Relaxed structures: Fddd TiSi2(001) on C2/m Ni3Sn4(001)

5 cells of TiSi2(001) on 4 of Ni3Sn4(001), with [010] along [010]; the film is strained by +1.6% and −1.8% in the plane and +0.2% along its normal. The learned potential PET-MAD placed the film on the substrate, for up to three pairs of terminations. DFT then relaxed up to 6 Å on each side of the interface, with the rest of the substrate held and the rest of the film rigid, and the same atoms of each slab alone.

The interface (36 Ni, 60 Si, 48 Sn and 30 Ti atoms), relaxed in r2SCAN+rVV10:
174
Lattice="8.0812 0 0 -4.0406 12.1352 0 0 0 40.32" pbc="T T F"
Sn 2.02 2.15 7.247
Sn 6.061 2.15 7.247
Sn 0 8.218 7.247
Sn 4.04 8.218 7.247
Ni 0 0.564 7.334
Ni 4.04 0.564 7.334
Ni -2.021 6.631 7.334
Ni 2.02 6.631 7.334
Sn -0.002 5.04 7.707
Sn 4.039 5.04 7.707
Sn -2.022 11.107 7.707
Sn 2.019 11.107 7.707
Ni -0.001 2.737 8.756
Ni 4.039 2.737 8.756
Ni -2.022 8.804 8.756
Ni 2.019 8.804 8.756
Sn 0 0.365 9.781
Sn 4.041 0.365 9.781
Sn -2.02 6.432 9.781
Sn 2.021 6.432 9.781
Sn 2.019 3.193 10.305
Sn 6.06 3.193 10.305
Sn -0.001 9.261 10.305
Sn 4.04 9.261 10.305
Ni 0 4.867 10.472
Ni 4.041 4.867 10.472
Ni -2.02 10.935 10.472
Ni 2.021 10.935 10.472
Ni 2.02 5.277 12.105
Ni 6.061 5.277 12.105
Ni 0 11.344 12.105
Ni 4.041 11.344 12.105
Sn 2.02 0.915 12.22
Sn 6.061 0.915 12.22
Sn 0 6.983 12.22
Sn 4.041 6.983 12.22
Sn 0 3.708 12.852
Sn 4.041 3.708 12.852
Sn -2.02 9.775 12.852
Sn 2.02 9.775 12.852
Ni 0 1.363 13.793
Ni 4.041 1.363 13.793
Ni -2.02 7.43 13.793
Ni 2.02 7.43 13.793
Sn 2.02 5.085 14.734
Sn 6.061 5.085 14.734
Sn 0 11.153 14.734
Sn 4.041 11.153 14.734
Sn 2.02 1.81 15.366
Sn 6.061 1.81 15.366
Sn 0 7.878 15.366
Sn 4.041 7.878 15.366
Ni 0 3.517 15.481
Ni 4.041 3.517 15.481
Ni -2.02 9.584 15.481
Ni 2.02 9.584 15.481
Ni 6.058 3.921 17.144
Ni -0.033 9.996 17.13
Ni 2.023 3.9 17.156
Sn -0.045 5.596 17.248
Sn 4.084 5.595 17.237
Ni 4.065 9.996 17.151
Sn -2.027 11.684 17.169
Sn 2.02 11.666 17.156
Sn 2.017 8.441 17.703
Sn -0.003 2.381 17.913
Sn 4.049 2.395 17.937
Sn -2.03 8.473 17.965
Ni 2.019 6.057 18.692
Ni -0.02 12.13 18.682
Ni 4.049 12.105 18.705
Ni -2.027 6.092 18.95
Sn 2.028 3.756 19.813
Sn 0.033 9.854 19.933
Sn 6.068 3.717 19.952
Sn 4.042 9.845 20.01
Sn 6.05 0.413 20.095
Ni 2.035 8.207 20.126
Sn 2.026 0.402 20.267
Sn 0.079 6.605 20.295
Sn 3.967 6.59 20.326
Ni -0.003 2.071 20.572
Ni 4.053 2.081 20.747
Ni -1.991 8.209 20.701
Ti 6.092 5.738 22.37
Ti -2.008 10.538 22.438
Ti 2.011 3.203 22.546
Si -0.644 3.26 22.489
Si 4.839 3.317 22.523
Ti 2.041 8.139 22.492
Si 0.588 0.857 22.557
Si 3.347 0.866 22.603
Si 0.657 5.462 22.615
Si 3.183 5.605 22.612
Si 4.802 8.131 22.609
Si -0.618 8.271 22.599
Si 0.786 10.512 22.561
Si 3.35 10.758 22.569
Ti 6.068 0.924 22.685
Si -1.303 4.522 24.633
Si 5.402 6.898 24.63
Si -2.699 11.756 24.643
Ti -0.007 2.071 24.737
Si 2.715 2.064 24.688
Si 5.349 2.102 24.729
Si 1.332 4.445 24.739
Ti 4.046 4.485 24.685
Ti 0.017 6.919 24.677
Si 2.751 6.914 24.681
Si 1.322 9.34 24.697
Ti 4.044 9.341 24.663
Si -1.331 9.354 24.661
Ti 0.031 11.768 24.683
Si 2.735 11.774 24.747
Ti 2.031 0.84 26.808
Si 4.758 0.847 26.821
Si 7.393 0.847 26.835
Si 0.71 3.268 26.835
Si 3.356 3.275 26.82
Ti 6.079 3.29 26.821
Si -0.695 5.706 26.801
Ti 2.045 5.705 26.824
Si 4.77 5.707 26.801
Ti -2.005 8.126 26.808
Si 0.723 8.12 26.811
Si 3.346 8.137 26.811
Ti 2.029 10.55 26.837
Si -3.318 10.552 26.803
Si -0.692 10.553 26.806
Si 6.777 2.048 28.938
Si 1.332 2.074 28.939
Ti 4.056 2.06 28.932
Ti 0.015 4.487 28.932
Si 2.737 4.475 28.938
Si 5.373 4.501 28.939
Si -1.304 6.902 28.938
Si 1.332 6.928 28.939
Ti 4.056 6.914 28.932
Ti 0.015 9.341 28.932
Si 2.737 9.329 28.938
Si -2.708 9.355 28.939
Si -1.304 11.756 28.938
Si 1.332 11.782 28.939
Ti 4.056 11.768 28.932
Si 3.361 0.836 31.037
Si 0.701 0.866 31.034
Si -0.68 3.263 31.037
Si 4.742 3.293 31.034
Si 0.701 5.72 31.034
Si 3.361 5.69 31.037
Si -0.68 8.117 31.037
Si 4.742 8.147 31.034
Si 3.361 10.544 31.037
Si 0.701 10.574 31.034
Ti 6.072 0.85 31.07
Ti 2.031 3.277 31.07
Ti 6.072 5.704 31.07
Ti 2.031 8.132 31.07
Ti -2.01 10.559 31.07
Si 2.765 1.955 33.145
Si 5.335 2.17 33.145
Si -1.275 4.382 33.145
Si 1.295 4.597 33.145
Si 2.765 6.809 33.145
Si 5.335 7.024 33.145
Si -1.275 9.236 33.145
Si 1.295 9.451 33.145
Si 2.765 11.663 33.145
Si -2.746 11.878 33.145
Ti 0.013 2.062 33.16
Ti 4.053 4.489 33.16
Ti 0.013 6.916 33.16
Ti 4.053 9.343 33.16
Ti 0.013 11.77 33.16

The strained slab of Fddd TiSi2(001) alone (60 Si and 30 Ti atoms), relaxed in r2SCAN+rVV10:
90
Lattice="8.0812 0 0 -4.0406 12.1352 0 0 0 24" pbc="T T F"
Si 0.764 0.781 6.678
Ti 6.073 0.844 6.684
Si 3.3 0.906 6.678
Si 4.804 3.208 6.678
Si -0.741 3.333 6.678
Ti 2.032 3.271 6.684
Si 0.764 5.635 6.678
Ti 6.073 5.698 6.684
Si 3.3 5.76 6.678
Ti 2.032 8.125 6.684
Si 4.804 8.062 6.678
Si -0.741 8.187 6.678
Si 0.764 10.489 6.678
Ti -2.009 10.552 6.684
Si 3.3 10.614 6.678
Ti 0.012 2.057 8.787
Si 2.732 2.057 8.812
Si 5.372 2.057 8.812
Si -1.308 4.484 8.812
Si 1.332 4.484 8.812
Ti 4.052 4.484 8.787
Ti 0.012 6.911 8.787
Si 2.732 6.911 8.812
Si 5.372 6.911 8.812
Si -1.308 9.338 8.812
Si 1.332 9.338 8.812
Ti 4.052 9.338 8.787
Si -2.709 11.765 8.812
Ti 0.012 11.765 8.787
Si 2.732 11.765 8.812
Ti 2.032 0.843 10.936
Si 4.757 0.834 10.933
Si 7.389 0.853 10.934
Si 0.717 3.261 10.933
Si 3.349 3.28 10.934
Ti 6.073 3.27 10.936
Si -0.692 5.707 10.934
Ti 2.032 5.697 10.936
Si 4.757 5.688 10.933
Ti -2.008 8.124 10.936
Si 0.717 8.115 10.933
Si 3.349 8.134 10.934
Si -3.324 10.542 10.933
Si -0.692 10.561 10.934
Ti 2.033 10.552 10.936
Ti 4.054 2.056 13.044
Ti 0.014 4.483 13.044
Ti 4.054 6.91 13.044
Ti 0.014 9.337 13.044
Ti 4.054 11.764 13.044
Si 6.776 2.044 13.051
Si 1.331 2.07 13.052
Si 2.735 4.471 13.051
Si 5.371 4.497 13.052
Si -1.305 6.898 13.051
Si 1.331 6.924 13.052
Si 2.735 9.325 13.051
Si -2.71 9.351 13.052
Si -1.305 11.752 13.051
Si 1.331 11.778 13.052
Si 0.7 0.862 15.147
Si 4.74 3.289 15.147
Si 0.7 5.716 15.147
Si 4.74 8.143 15.147
Si 0.7 10.57 15.147
Si 3.359 0.832 15.15
Ti 6.07 0.846 15.183
Si -0.681 3.259 15.15
Ti 2.03 3.273 15.183
Si 3.359 5.686 15.15
Ti 6.07 5.7 15.183
Si -0.681 8.113 15.15
Ti 2.029 8.127 15.183
Si 3.359 10.54 15.15
Ti -2.011 10.554 15.183
Si 2.764 1.951 17.258
Ti 0.011 2.058 17.273
Si 5.334 2.166 17.258
Si -1.277 4.378 17.258
Ti 4.052 4.485 17.273
Si 1.293 4.593 17.258
Si 2.764 6.805 17.258
Ti 0.011 6.912 17.273
Si 5.334 7.02 17.258
Si -1.277 9.232 17.258
Ti 4.052 9.339 17.273
Si 1.293 9.447 17.258
Si 2.764 11.659 17.258
Ti 0.011 11.766 17.273
Si -2.747 11.874 17.258
